Relaxed surfaces of Hf3Sn2O8 (P21/c)

Miller indices refer to the conventional cell with roughly a = 25.5 Å, b = 5.2 Å, c = 5.3 Å, beta = 95.6°. A slab's termination, or an adsorbate's site, needn't be the most stable one. Unless it was free, the lattice is the bulk crystal's, which may come from another functional.

A (100) slab (12 Hf, 32 O and 8 Sn atoms), relaxed in r2SCAN with the first 28 atoms held:
52
Lattice="5.2011 0 0 0 5.3217 0 0 0 37.5937" pbc="T T F"
Hf 0.212 0.058 12.58
Hf 2.389 2.719 12.58
O 3.938 1.342 13.451
O 3.863 4.002 13.451
O 1.263 1.498 13.966
O 1.338 4.159 13.966
Hf 2.812 0.121 14.836
Hf 4.989 2.782 14.836
O 3.493 1.866 15.886
O 4.308 4.527 15.886
O 1.711 0.135 16.564
O 0.89 2.796 16.564
Hf 2.401 1.869 17.614
Hf 0.199 4.53 17.614
O 3.911 0.507 18.527
O 3.891 3.168 18.527
O 1.274 0.627 18.984
O 1.326 3.288 18.984
Sn 5.05 1.908 19.916
Sn 2.752 4.569 19.916
Sn 2.453 1.931 22.706
Sn 0.147 4.592 22.706
O 3.928 0.55 23.645
O 3.874 3.211 23.645
O 1.295 0.675 24.093
O 1.306 3.336 24.093
Hf 5.01 1.969 25.012
Hf 2.792 4.63 25.012
Sn 0.161 0.933 7.497
Sn 2.439 3.594 7.497
O 3.928 2.21 8.43
O 3.874 4.871 8.43
O 1.291 2.335 8.892
O 1.309 4.996 8.892
Hf 2.802 0.972 9.803
Hf 5 3.632 9.803
O 4.31 0.043 10.853
O 3.491 2.704 10.853
O 1.708 0.974 11.53
O 0.893 3.635 11.53
O 3.513 1.028 26.073
O 4.288 3.688 26.073
O 0.914 1.991 26.727
O 1.687 4.651 26.727
Hf 2.407 1.049 27.787
Hf 0.194 3.71 27.787
O 3.897 2.34 28.706
O 3.904 5 28.706
O 1.329 2.471 29.157
O 1.272 5.132 29.157
Sn 5.045 1.086 30.097
Sn 2.756 3.747 30.097

A (101) slab (36 Hf, 96 O and 24 Sn atoms), relaxed in r2SCAN with the first 80 atoms held:
156
Lattice="5.2011 0 0 0 26.556 0 0 0 31.348" pbc="T T F"
Hf 2.409 1.275 11.827
Hf 5.01 4.198 11.891
O 1.708 18.356 12.064
Hf 0.199 12.022 12.164
Hf 2.812 14.946 12.22
O 3.927 21.682 12.338
O 0.912 2.564 12.414
Sn 5.054 25.638 12.541
O 1.29 21.28 12.587
O 3.874 5.871 12.676
O 1.711 13.298 12.742
O 1.306 5.478 12.927
Sn 2.752 9.833 12.878
O 3.938 16.629 12.98
O 3.895 0.777 13.334
O 1.263 16.182 13.281
Sn 2.449 22.978 13.383
O 3.49 19.513 13.52
O 1.327 0.385 13.585
Sn 0.147 7.173 13.72
O 3.911 11.531 13.675
O 4.289 3.691 13.847
O 1.274 11.13 13.923
Hf 2.389 17.866 14.041
Hf 5.002 20.789 14.097
O 3.493 14.455 14.197
Hf 0.191 2.057 14.37
Hf 2.792 4.98 14.434
O 0.893 19.138 14.608
Hf 2.401 12.804 14.708
Hf 4.989 15.728 14.764
O 3.875 22.463 14.881
O 1.689 3.346 14.958
O 1.31 22.062 15.13
Sn 2.748 26.42 15.085
O 3.928 6.652 15.219
O 0.89 14.08 15.285
Sn 5.05 10.615 15.422
O 1.295 6.26 15.47
O 3.863 17.411 15.524
O 1.338 16.964 15.824
O 3.906 1.559 15.878
Sn 0.152 23.76 15.926
O 1.274 1.166 16.129
O 4.311 20.295 16.063
O 3.891 12.313 16.218
Sn 2.453 7.955 16.263
O 3.512 4.473 16.39
O 1.326 11.912 16.467
Hf 0.212 18.647 16.584
Hf 2.8 21.571 16.64
O 4.308 15.237 16.74
Hf 2.409 2.839 16.914
Hf 5.01 5.762 16.978
O 1.708 19.92 17.151
Hf 0.199 13.586 17.251
Hf 2.812 16.509 17.307
O 3.927 23.245 17.425
O 0.912 4.128 17.501
Sn 5.054 0.646 17.628
O 1.29 22.844 17.673
O 3.874 7.434 17.763
O 1.711 14.862 17.828
O 1.306 7.042 18.014
Sn 2.752 11.397 17.965
O 3.938 18.193 18.067
O 3.895 2.341 18.421
O 1.263 17.746 18.368
Sn 2.449 24.542 18.47
O 3.49 21.077 18.606
O 1.327 1.948 18.672
Sn 0.147 8.737 18.807
O 3.911 13.095 18.761
O 4.289 5.255 18.934
O 1.274 12.693 19.01
Hf 2.389 19.429 19.128
Hf 5.002 22.353 19.184
O 3.493 16.019 19.284
Hf 0.191 3.621 19.457
Hf 2.792 6.544 19.521
O 0.606 19.952 7.515
O 1.795 4.284 7.853
Sn 1.966 21.273 8.144
O 1.15 15.128 8.237
O 3.413 17.908 8.236
O 0.85 26.111 8.375
O 4.177 2.309 8.464
Sn 0.435 5.583 8.53
O 1.888 10.399 8.69
O 3.785 13.116 8.761
Hf 4.791 19.118 8.971
Hf 2.323 16.461 9.068
Hf 2.795 3.437 9.304
Hf 5.164 0.913 9.423
Hf 5.168 14.257 9.586
O 0.887 17.692 9.582
Sn 2.179 25.128 9.57
Hf 2.753 11.764 9.746
O 3.734 20.824 9.709
Sn 0.528 9.408 9.838
O 1.564 1.975 9.936
O 3.941 5.045 10.091
O 1.204 20.515 10.082
O 1.119 12.772 10.257
O 3.903 15.829 10.328
O 1.284 4.786 10.439
O 3.638 0.02 10.535
Sn 0.025 22.144 10.737
O 4.238 10.815 10.845
O 1.366 15.516 10.833
O 4.192 18.678 11.001
Sn 2.514 6.38 11.128
O 1.095 26.303 11.066
O 3.656 2.772 11.262
O 1.568 10.544 11.387
Hf 0.193 17.135 11.536
Hf 2.74 20.035 11.522
O 4.196 13.566 11.554
Hf 2.461 14.34 19.826
Hf 5.008 17.24 19.812
O 1.005 20.809 19.794
O 3.633 23.831 19.961
O 1.545 5.047 20.086
Sn 2.687 1.439 20.22
O 4.106 8.072 20.282
O 1.009 15.697 20.347
O 3.835 18.859 20.515
O 0.963 23.56 20.503
Sn 5.176 12.231 20.611
O 1.563 7.799 20.813
O 3.917 3.033 20.909
O 1.299 18.546 21.02
O 4.082 21.603 21.091
O 1.26 2.774 21.256
O 3.997 13.86 21.266
O 3.637 5.844 21.412
Sn 4.673 24.967 21.51
O 1.467 13.551 21.639
Hf 2.448 22.611 21.601
Sn 3.022 9.247 21.778
O 4.314 16.683 21.766
Hf 0.033 20.118 21.762
Hf 0.038 6.906 21.925
Hf 2.406 4.382 22.044
Hf 2.878 17.914 22.28
Hf 0.41 15.257 22.377
O 1.416 21.259 22.587
O 3.313 23.976 22.658
Sn 4.766 2.236 22.817
O 1.024 5.51 22.884
O 4.351 8.264 22.973
O 1.789 16.467 23.112
O 4.051 19.247 23.111
Sn 3.235 13.102 23.204
O 3.406 3.535 23.495
O 4.595 14.423 23.833

A (001) slab (24 Hf, 64 O and 16 Sn atoms), relaxed in r2SCAN with the first 42 atoms held:
104
Lattice="5.2011 0 0 0 25.5047 0 0 0 26.1441" pbc="T T F"
O 3.493 11.405 11.08
O 3.512 1.186 11.238
Hf 2.401 9.686 11.251
O 3.49 16.496 11.425
Hf 2.409 24.985 11.425
Sn 5.05 7.398 11.514
Hf 2.389 14.778 11.607
Sn 5.054 22.694 11.688
Sn 2.453 4.623 11.808
Hf 4.989 12.539 11.889
Sn 2.449 19.919 11.982
Hf 5.01 2.332 12.071
O 0.89 10.821 12.071
Hf 5.002 17.632 12.245
O 0.912 0.627 12.258
O 0.893 15.912 12.416
O 3.891 8.903 12.633
O 1.326 8.46 12.796
O 3.895 24.196 12.803
O 3.863 14.037 12.969
O 1.327 23.762 12.97
O 3.874 3.814 13.174
O 1.338 13.539 13.175
O 1.306 3.38 13.341
O 3.875 19.116 13.348
O 1.31 18.673 13.511
O 4.308 11.664 13.728
O 4.289 1.445 13.886
Hf 0.199 9.945 13.899
O 4.311 16.755 14.073
Hf 0.191 25.244 14.073
Sn 2.752 7.657 14.162
Hf 0.212 15.037 14.255
Sn 2.748 22.953 14.336
Sn 0.147 4.882 14.456
Hf 2.812 12.798 14.537
Sn 0.152 20.178 14.63
Hf 2.792 2.591 14.719
O 1.711 11.08 14.719
O 1.689 0.885 14.906
Hf 2.8 17.89 14.893
O 1.708 16.171 15.064
O 0.723 8.77 7.491
O 0.826 23.973 7.672
O 1.435 13.516 8.009
O 1.669 3.224 8.171
O 4.029 11.445 8.185
O 1.798 18.392 8.337
O 4.132 1.153 8.355
Sn 2.084 7.577 8.431
O 4.29 16.227 8.555
Sn 2.177 22.793 8.641
Hf 5.068 9.889 8.804
Hf 5.16 25.103 8.972
Hf 0.227 14.666 9.06
Sn 0.392 4.41 9.154
Hf 2.606 12.396 9.17
Sn 0.529 19.604 9.305
Hf 2.754 2.118 9.381
O 1.483 10.788 9.519
Hf 2.929 17.299 9.52
O 1.542 0.541 9.701
O 3.577 8.791 9.724
O 1.639 15.766 9.841
O 3.657 24.05 9.941
O 1.036 8.383 10.18
O 3.86 13.814 10.191
O 3.938 3.566 10.416
O 1.103 23.631 10.363
O 4.034 18.807 10.544
O 1.192 13.375 10.612
O 1.27 3.206 10.788
O 1.347 18.453 10.967
O 3.854 9.124 15.177
O 3.931 24.371 15.356
O 4.01 14.201 15.532
O 1.167 8.769 15.6
O 1.263 24.01 15.728
O 4.098 3.945 15.781
O 1.341 13.762 15.953
O 4.165 19.193 15.964
O 1.544 3.526 16.203
O 3.562 11.811 16.303
O 3.659 1.531 16.443
O 1.624 18.786 16.421
Hf 2.272 10.277 16.624
O 3.718 16.788 16.625
Sn 4.672 7.972 16.839
Hf 2.447 25.458 16.763
Hf 2.595 15.181 16.974
Sn 4.809 23.166 16.99
Hf 4.974 12.91 17.084
Hf 0.041 2.473 17.172
Hf 0.133 17.687 17.34
Sn 3.024 4.783 17.503
O 0.911 11.35 17.589
Sn 3.117 19.999 17.713
O 1.069 0.918 17.789
O 3.403 9.184 17.807
O 1.173 16.131 17.959
O 3.532 24.352 17.973
O 3.766 14.06 18.135
O 4.375 3.603 18.472
O 4.478 18.806 18.653

A (10-1) slab (24 Hf, 64 O and 16 Sn atoms), relaxed in r2SCAN with the first 46 atoms held:
104
Lattice="5.2011 0 0 0 25.5419 0 0 0 28.3263" pbc="T T F"
Sn 2.449 18.699 11.724
Sn 5.054 21.474 12.011
O 3.928 2.401 12.194
Hf 2.409 23.77 12.23
O 1.295 1.942 12.268
O 3.512 25.478 12.4
O 1.711 9.484 12.569
O 3.911 7.492 12.721
Hf 2.812 11.203 12.747
O 1.274 7.024 12.789
Hf 0.212 13.452 12.935
O 3.875 17.63 12.893
O 1.31 17.163 12.961
O 4.311 15.17 13.113
O 0.912 24.719 13.282
O 3.895 22.713 13.414
Hf 5.01 0.884 13.452
O 1.327 22.253 13.488
Sn 2.453 3.18 13.671
Sn 5.05 5.955 13.958
O 1.708 14.393 13.962
O 3.938 12.444 14.114
Hf 2.401 8.248 14.175
O 1.263 11.915 14.212
Hf 2.8 16.111 14.151
O 3.493 9.965 14.364
Sn 0.152 18.403 14.368
Sn 2.748 21.178 14.656
O 3.874 2.105 14.839
O 1.306 1.646 14.913
Hf 0.191 23.474 14.874
O 4.289 25.182 15.045
O 0.89 9.188 15.213
O 1.326 6.728 15.433
O 3.891 7.196 15.365
Hf 4.989 10.907 15.391
O 3.927 17.334 15.538
Hf 2.389 13.156 15.58
O 1.29 16.867 15.606
O 3.49 14.875 15.757
O 1.689 24.423 15.926
Hf 2.792 0.588 16.097
O 1.274 21.957 16.132
O 3.906 22.417 16.058
Sn 0.147 2.884 16.315
Sn 2.752 5.659 16.602
O 2.032 8.565 7.732
O 0.899 23.561 8.343
Sn 0.757 7.111 8.361
O 3.917 11.004 8.815
Sn 2.22 22.187 9.082
Hf 2.921 9.351 9.241
O 1.31 13.056 9.166
O 4.258 0.544 9.614
O 4.482 8.065 9.698
O 1.844 2.6 9.761
Hf 0.015 24.385 9.846
Hf 0.11 11.701 10.005
O 1.247 10.077 10.104
O 1.793 7.57 10.278
O 3.604 15.608 10.314
Hf 2.488 13.957 10.462
O 3.667 23.165 10.55
O 0.937 17.824 10.554
O 1.612 25.149 10.727
Hf 2.818 1.227 10.783
Sn 0.445 3.437 10.925
O 1.106 22.675 10.909
O 4.028 12.823 11.34
Sn 2.747 6.178 11.448
O 1.025 14.818 11.426
Hf 0.278 8.603 11.465
O 4.192 10.217 11.52
Hf 5.052 16.439 11.45
O 1.467 12.332 11.69
O 3.734 12.027 16.636
O 1.009 14.142 16.806
Hf 0.149 7.92 16.876
O 4.176 9.541 16.901
Hf 4.923 15.756 16.861
Sn 2.455 18.18 16.879
O 1.173 11.535 16.987
O 4.095 1.684 17.417
Sn 4.756 20.922 17.401
Hf 2.383 23.131 17.543
O 3.589 24.752 17.599
O 1.534 1.193 17.776
O 4.264 6.534 17.773
Hf 2.713 10.402 17.865
O 1.597 8.751 18.012
O 3.408 16.788 18.049
O 3.954 14.282 18.222
Hf 5.091 12.658 18.321
Hf 5.186 25.515 18.48
O 0.719 16.294 18.628
O 3.357 21.759 18.565
O 0.943 23.814 18.713
Hf 2.28 15.008 19.085
Sn 2.982 2.171 19.244
O 3.891 11.303 19.16
O 1.284 13.355 19.511
O 4.302 0.797 19.983
Sn 4.444 17.248 19.965
O 3.169 15.794 20.595
